Relaxed structures: Fm-3m Pt(111) on I4/mcm CuAl2(101)

7 cells of Pt(111) on 2 of CuAl2(101), with [1-21] along [1-1-1]; the film is strained by +1.0% and −3.1% in the plane and +1.5% along its normal. The learned potential PET-MAD placed the film on the substrate, for up to three pairs of terminations. DFT then relaxed up to 6 Å on each side of the interface, with the rest of the substrate held and the rest of the film rigid, and the same atoms of each slab alone.

The interface (Al28Cu14Pt42), relaxed in r2SCAN+rVV10:
84
Lattice="4.8661 0 0 2.3588 9.442 0 0 0 38.4" pbc="T T F"
Al 2.138 3.752 6.645
Al 3.317 8.473 6.645
Cu 1.773 1.366 6.84
Cu 2.953 6.087 6.84
Al 4.228 1.976 7.217
Al 5.408 6.697 7.217
Al 4.152 4.458 8.405
Al 5.332 9.18 8.405
Cu 0.515 0.364 8.761
Cu 1.694 5.085 8.761
Al 1.701 2.562 9.12
Al 2.88 7.283 9.12
Al 4.077 1.953 10.272
Al 5.257 6.674 10.272
Cu 5.334 4.157 10.635
Cu 6.513 8.878 10.635
Al 1.725 0.112 10.959
Al 2.905 4.833 10.959
Al 1.695 2.533 12.145
Al 2.874 7.254 12.145
Cu 4.128 3.224 12.485
Cu 5.307 7.944 12.485
Al 4.208 0.696 12.825
Al 5.388 5.417 12.825
Al 1.699 0.1 14.034
Al 2.874 4.819 13.979
Cu 2.961 2.264 14.322
Cu 4.107 7.031 14.379
Al 5.397 2.924 14.693
Al 6.543 7.721 14.699
Al 5.268 5.328 15.8
Al 4.279 0.683 15.95
Cu 2.789 6.047 16.178
Cu 1.824 1.38 16.25
Al 3.055 3.533 16.465
Al 4.396 8.281 16.557
Al 5.476 2.987 17.94
Cu 6.183 5.305 18.087
Al 2.039 7.667 18.068
Cu 0.751 0.437 18.186
Al 3.729 5.356 18.332
Al 3.189 1.45 18.371
Pt 4.575 7.651 18.907
Pt 2.413 3.472 19.823
Pt 4.78 2.107 20.176
Pt 4.905 4.815 20.317
Pt 2.38 6.24 20.255
Pt 6.927 8.851 20.273
Pt 2.188 0.654 20.394
Pt 3.109 2.106 22.521
Pt 3.137 4.774 22.489
Pt 5.564 6.158 22.544
Pt 3.119 7.479 22.516
Pt 0.63 0.737 22.618
Pt 5.586 3.431 22.55
Pt 5.473 8.806 22.583
Pt 3.919 3.433 24.825
Pt 1.493 4.772 24.839
Pt 3.893 6.124 24.825
Pt 6.294 7.473 24.846
Pt 3.895 0.737 24.875
Pt 1.479 2.079 24.852
Pt 3.833 8.812 24.853
Pt 2.261 0.728 27.124
Pt 4.683 2.077 27.124
Pt 2.24 3.426 27.124
Pt 4.662 4.775 27.124
Pt 2.218 6.124 27.124
Pt 4.641 7.473 27.124
Pt 7.063 8.822 27.124
Pt 0.643 0.732 29.407
Pt 3.065 2.081 29.407
Pt 5.488 3.43 29.407
Pt 3.044 4.779 29.407
Pt 5.466 6.128 29.407
Pt 3.023 7.476 29.407
Pt 5.445 8.825 29.407
Pt 3.886 0.732 31.731
Pt 1.442 2.081 31.731
Pt 3.865 3.43 31.731
Pt 1.421 4.779 31.731
Pt 3.844 6.127 31.731
Pt 6.266 7.476 31.731
Pt 3.822 8.825 31.731

The strained slab of Fm-3m Pt(111) alone (Pt42), relaxed in r2SCAN+rVV10:
42
Lattice="4.8661 0 0 2.3588 9.442 0 0 0 25.6" pbc="T T F"
Pt 2.301 0.721 7.093
Pt 4.723 2.07 7.094
Pt 2.279 3.419 7.093
Pt 4.702 4.768 7.093
Pt 2.258 6.116 7.093
Pt 4.681 7.465 7.093
Pt 2.237 8.814 7.093
Pt 0.695 0.713 9.4
Pt 3.117 2.061 9.4
Pt 5.539 3.41 9.399
Pt 3.095 4.759 9.399
Pt 5.517 6.108 9.399
Pt 3.074 7.457 9.399
Pt 5.497 8.806 9.4
Pt 3.943 0.72 11.672
Pt 1.5 2.069 11.672
Pt 3.922 3.418 11.672
Pt 1.479 4.766 11.672
Pt 3.901 6.115 11.672
Pt 6.323 7.464 11.672
Pt 3.879 8.813 11.672
Pt 2.329 0.725 13.941
Pt 4.751 2.074 13.941
Pt 2.308 3.423 13.941
Pt 4.73 4.772 13.941
Pt 2.287 6.121 13.941
Pt 4.709 7.47 13.941
Pt 2.265 8.819 13.941
Pt 0.711 0.729 16.224
Pt 3.133 2.078 16.224
Pt 5.556 3.427 16.224
Pt 3.112 4.776 16.224
Pt 5.534 6.125 16.224
Pt 3.091 7.473 16.224
Pt 5.513 8.822 16.224
Pt 3.954 0.729 18.548
Pt 1.511 2.078 18.548
Pt 3.933 3.427 18.548
Pt 1.489 4.775 18.548
Pt 3.912 6.124 18.548
Pt 6.334 7.473 18.548
Pt 3.891 8.822 18.548
